Relaxed crystal structures

Sc3In2N2 (R-3m), relaxed in r2SCAN:
{"group": "R-3m", "cell": {"a": 3.262, "c": 37.396}, "sites": [["Sc", "3a", 0, 0, 0], ["Sc", "6c", 0, 0, 0.3986], ["N", "6c", 0, 0, 0.2975], ["In", "6c", 0, 0, 0.1328]]}

Sc3In2N2 (P-3m1), relaxed in r2SCAN:
{"group": "P-3m1", "cell": {"a": 3.26, "c": 12.361}, "sites": [["Sc", "1a", 0, 0, 0], ["N", "2d", "1/3", "2/3", 0.1073], ["Sc", "2d", "2/3", "1/3", 0.1987], ["In", "2d", "1/3", "2/3", 0.4009]]}

Sc3Hg2N2 (R-3m), relaxed in r2SCAN:
{"group": "R-3m", "cell": {"a": 3.241, "c": 36.607}, "sites": [["Sc", "3a", 0, 0, 0], ["Sc", "6c", 0, 0, 0.2655], ["N", "6c", 0, 0, 0.3698], ["Hg", "6c", 0, 0, 0.1322]]}

Sc3Hg2C2 (R-3m), no spin, relaxed in r2SCAN:
{"group": "R-3m", "cell": {"a": 3.375, "c": 37.507}, "sites": [["Sc", "3a", 0, 0, 0], ["Sc", "6c", 0, 0, 0.2673], ["C", "6c", 0, 0, 0.372], ["Hg", "6c", 0, 0, 0.1331]]}

Sc3Bi2N2 (R-3m), relaxed in r2SCAN:
{"group": "R-3m", "cell": {"a": 3.297, "c": 42.259}, "sites": [["Sc", "3a", 0, 0, 0], ["Sc", "6c", 0, 0, 0.2755], ["N", "6c", 0, 0, 0.3648], ["Bi", "6c", 0, 0, 0.1186]]}

Sc3Pb2N2 (R-3m), relaxed in r2SCAN:
{"group": "R-3m", "cell": {"a": 3.263, "c": 42.542}, "sites": [["Sc", "3a", 0, 0, 0], ["Sc", "6c", 0, 0, 0.2754], ["N", "6c", 0, 0, 0.3647], ["Pb", "6c", 0, 0, 0.1223]]}

Tl2Sc5N4 (P-3m1), relaxed in r2SCAN:
{"group": "P-3m1", "cell": {"a": 3.257, "c": 17.506}, "sites": [["Sc", "1a", 0, 0, 0], ["N", "2d", "1/3", "2/3", 0.0745], ["Sc", "2d", "2/3", "1/3", 0.1429], ["N", "2c", 0, 0, 0.2246], ["Sc", "2d", "1/3", "2/3", 0.2856], ["Tl", "2d", "2/3", "1/3", 0.4271]]}

Sc5InN5 (P4/mmm), relaxed in r2SCAN:
{"group": "P4/mmm", "cell": {"a": 3.161, "c": 14.146}, "sites": [["In", "1a", 0, 0, 0], ["N", "2g", 0, 0, 0.1846], ["Sc", "2h", 0.5, 0.5, 0.1847], ["Sc", "2g", 0, 0, 0.3413], ["N", "2h", 0.5, 0.5, 0.3395], ["N", "1b", 0, 0, 0.5], ["Sc", "1d", 0.5, 0.5, 0.5]]}

Sc5InN5 (P4/mmm), relaxed in PBEsol:
{"group": "P4/mmm", "cell": {"a": 3.14, "c": 14.001}, "sites": [["In", "1a", 0, 0, 0], ["N", "2g", 0, 0, 0.1835], ["Sc", "2h", 0.5, 0.5, 0.1838], ["Sc", "2g", 0, 0, 0.341], ["N", "2h", 0.5, 0.5, 0.3389], ["N", "1b", 0, 0, 0.5], ["Sc", "1d", 0.5, 0.5, 0.5]]}

CdSc5N5 (P4/mmm), relaxed in r2SCAN:
{"group": "P4/mmm", "cell": {"a": 3.156, "c": 13.877}, "sites": [["Cd", "1a", 0, 0, 0], ["N", "2g", 0, 0, 0.1782], ["Sc", "2h", 0.5, 0.5, 0.1768], ["Sc", "2g", 0, 0, 0.3378], ["N", "2h", 0.5, 0.5, 0.3364], ["N", "1b", 0, 0, 0.5], ["Sc", "1d", 0.5, 0.5, 0.5]]}

HgSc7N7 (P4/mmm), relaxed in r2SCAN:
{"group": "P4/mmm", "cell": {"a": 3.152, "c": 19.739}, "sites": [["Hg", "1a", 0, 0, 0], ["N", "2g", 0, 0, 0.1598], ["Sc", "2h", 0.5, 0.5, 0.1587], ["Sc", "2g", 0, 0, 0.271], ["N", "2h", 0.5, 0.5, 0.2705], ["N", "2g", 0, 0, 0.3857], ["Sc", "2h", 0.5, 0.5, 0.3856], ["Sc", "1b", 0, 0, 0.5], ["N", "1d", 0.5, 0.5, 0.5]]}

Sc7GaN7 (P4/mmm), relaxed in r2SCAN:
{"group": "P4/mmm", "cell": {"a": 3.176, "c": 17.497}, "sites": [["Ga", "1a", 0, 0, 0], ["N", "2g", 0, 0, 0.1176], ["Sc", "2h", 0.5, 0.5, 0.116], ["Sc", "2g", 0, 0, 0.2441], ["N", "2h", 0.5, 0.5, 0.2419], ["N", "2g", 0, 0, 0.3714], ["Sc", "2h", 0.5, 0.5, 0.3719], ["Sc", "1b", 0, 0, 0.5], ["N", "1d", 0.5, 0.5, 0.5]]}

Sc7SnN7 (P4/mmm), relaxed in PBEsol:
{"group": "P4/mmm", "cell": {"a": 3.154, "c": 18.427}, "sites": [["Sn", "1a", 0, 0, 0], ["N", "2g", 0, 0, 0.1379], ["Sc", "2h", 0.5, 0.5, 0.1403], ["Sc", "2g", 0, 0, 0.2591], ["N", "2h", 0.5, 0.5, 0.2562], ["N", "2g", 0, 0, 0.3784], ["Sc", "2h", 0.5, 0.5, 0.3796], ["Sc", "1b", 0, 0, 0.5], ["N", "1d", 0.5, 0.5, 0.5]]}

NaSc7N7 (P4/mmm), relaxed in PBEsol:
{"group": "P4/mmm", "cell": {"a": 3.15, "c": 18.513}, "sites": [["Na", "1a", 0, 0, 0], ["N", "2g", 0, 0, 0.137], ["Sc", "2h", 0.5, 0.5, 0.1425], ["Sc", "2g", 0, 0, 0.2602], ["N", "2h", 0.5, 0.5, 0.2574], ["N", "2g", 0, 0, 0.3787], ["Sc", "2h", 0.5, 0.5, 0.3803], ["Sc", "1b", 0, 0, 0.5], ["N", "1d", 0.5, 0.5, 0.5]]}

Sc7GeN7 (P4/mmm), relaxed in r2SCAN:
{"group": "P4/mmm", "cell": {"a": 3.166, "c": 18.103}, "sites": [["Ge", "1a", 0, 0, 0], ["N", "2g", 0, 0, 0.1295], ["Sc", "2h", 0.5, 0.5, 0.129], ["Sc", "2g", 0, 0, 0.2519], ["N", "2h", 0.5, 0.5, 0.2498], ["N", "2g", 0, 0, 0.3754], ["Sc", "2h", 0.5, 0.5, 0.376], ["Sc", "1b", 0, 0, 0.5], ["N", "1d", 0.5, 0.5, 0.5]]}

Sc7In2N7 (I4/mmm), relaxed in PBEsol:
{"group": "I4/mmm", "cell": {"a": 3.148, "c": 42.23}, "sites": [["Sc", "2a", 0, 0, 0], ["N", "2b", 0, 0, 0.5], ["N", "4e", 0, 0, 0.0531], ["Sc", "4e", 0, 0, 0.1052], ["N", "4e", 0, 0, 0.1582], ["In", "4e", 0, 0, 0.2162], ["Sc", "4e", 0, 0, 0.4474], ["N", "4e", 0, 0, 0.3936], ["Sc", "4e", 0, 0, 0.3429]]}

Sc9GaN9 (P4/mmm), relaxed in r2SCAN:
{"group": "P4/mmm", "cell": {"a": 3.177, "c": 21.993}, "sites": [["Ga", "1a", 0, 0, 0], ["N", "2g", 0, 0, 0.0934], ["Sc", "2h", 0.5, 0.5, 0.0923], ["Sc", "2g", 0, 0, 0.1943], ["N", "2h", 0.5, 0.5, 0.1922], ["N", "2g", 0, 0, 0.2952], ["Sc", "2h", 0.5, 0.5, 0.2961], ["Sc", "2g", 0, 0, 0.398], ["N", "2h", 0.5, 0.5, 0.3975], ["N", "1b", 0, 0, 0.5], ["Sc", "1d", 0.5, 0.5, 0.5]]}

Sc7GaN7 (P4/nmm), relaxed in r2SCAN:
{"group": "P4/nmm", "origin": 2, "cell": {"a": 3.17, "c": 36.413}, "sites": [["Ga", "2c", 0.25, 0.25, 0.039], ["N", "2c", 0.25, 0.25, 0.0986], ["Sc", "2c", 0.25, 0.25, 0.1604], ["N", "2c", 0.25, 0.25, 0.2214], ["Sc", "2c", 0.25, 0.25, 0.2838], ["N", "2c", 0.25, 0.25, 0.3452], ["Sc", "2c", 0.25, 0.25, 0.4073], ["N", "2c", 0.25, 0.25, 0.469], ["Sc", "2c", 0.25, 0.25, 0.5309], ["N", "2c", 0.25, 0.25, 0.5929], ["Sc", "2c", 0.25, 0.25, 0.6545], ["N", "2c", 0.25, 0.25, 0.7167], ["Sc", "2c", 0.25, 0.25, 0.7779], ["N", "2c", 0.25, 0.25, 0.8409], ["Sc", "2c", 0.25, 0.25, 0.9004]]}

Sc7GaN7 (P3m1), relaxed in r2SCAN:
{"group": "P3m1", "cell": {"a": 3.179, "c": 20.332}, "sites": [["Sc", "1a", 0, 0, 0.003], ["N", "1b", "1/3", "2/3", 0.0566], ["Sc", "1c", "2/3", "1/3", 0.1273], ["N", "1a", 0, 0, 0.1872], ["Sc", "1b", "1/3", "2/3", 0.253], ["N", "1c", "2/3", "1/3", 0.3159], ["Sc", "1a", 0, 0, 0.3795], ["N", "1b", "1/3", "2/3", 0.4443], ["Sc", "1c", "2/3", "1/3", 0.5064], ["N", "1a", 0, 0, 0.5726], ["Sc", "1b", "1/3", "2/3", 0.6332], ["N", "1c", "2/3", "1/3", 0.7014], ["Sc", "1a", 0, 0, 0.7603], ["N", "1b", "1/3", "2/3", 0.8294], ["Ga", "1c", "2/3", "1/3", 0.8811]]}

Sc7GaN7 (Cmcm), relaxed in r2SCAN:
{"group": "Cmcm", "cell": {"a": 3.167, "b": 71.615, "c": 3.174}, "sites": [["Ga", "4c", 0, 0.0164, 0.25], ["N", "4c", 0, 0.046, 0.25], ["Sc", "4c", 0, 0.0774, 0.25], ["N", "4c", 0, 0.1084, 0.25], ["Sc", "4c", 0, 0.1401, 0.25], ["N", "4c", 0, 0.1713, 0.25], ["Sc", "4c", 0, 0.2029, 0.25], ["N", "4c", 0, 0.2343, 0.25], ["Sc", "4c", 0, 0.2657, 0.25], ["N", "4c", 0, 0.2972, 0.25], ["Sc", "4c", 0, 0.3285, 0.25], ["N", "4c", 0, 0.3602, 0.25], ["Sc", "4c", 0, 0.3913, 0.25], ["N", "4c", 0, 0.4233, 0.25], ["Sc", "4c", 0, 0.4537, 0.25]]}
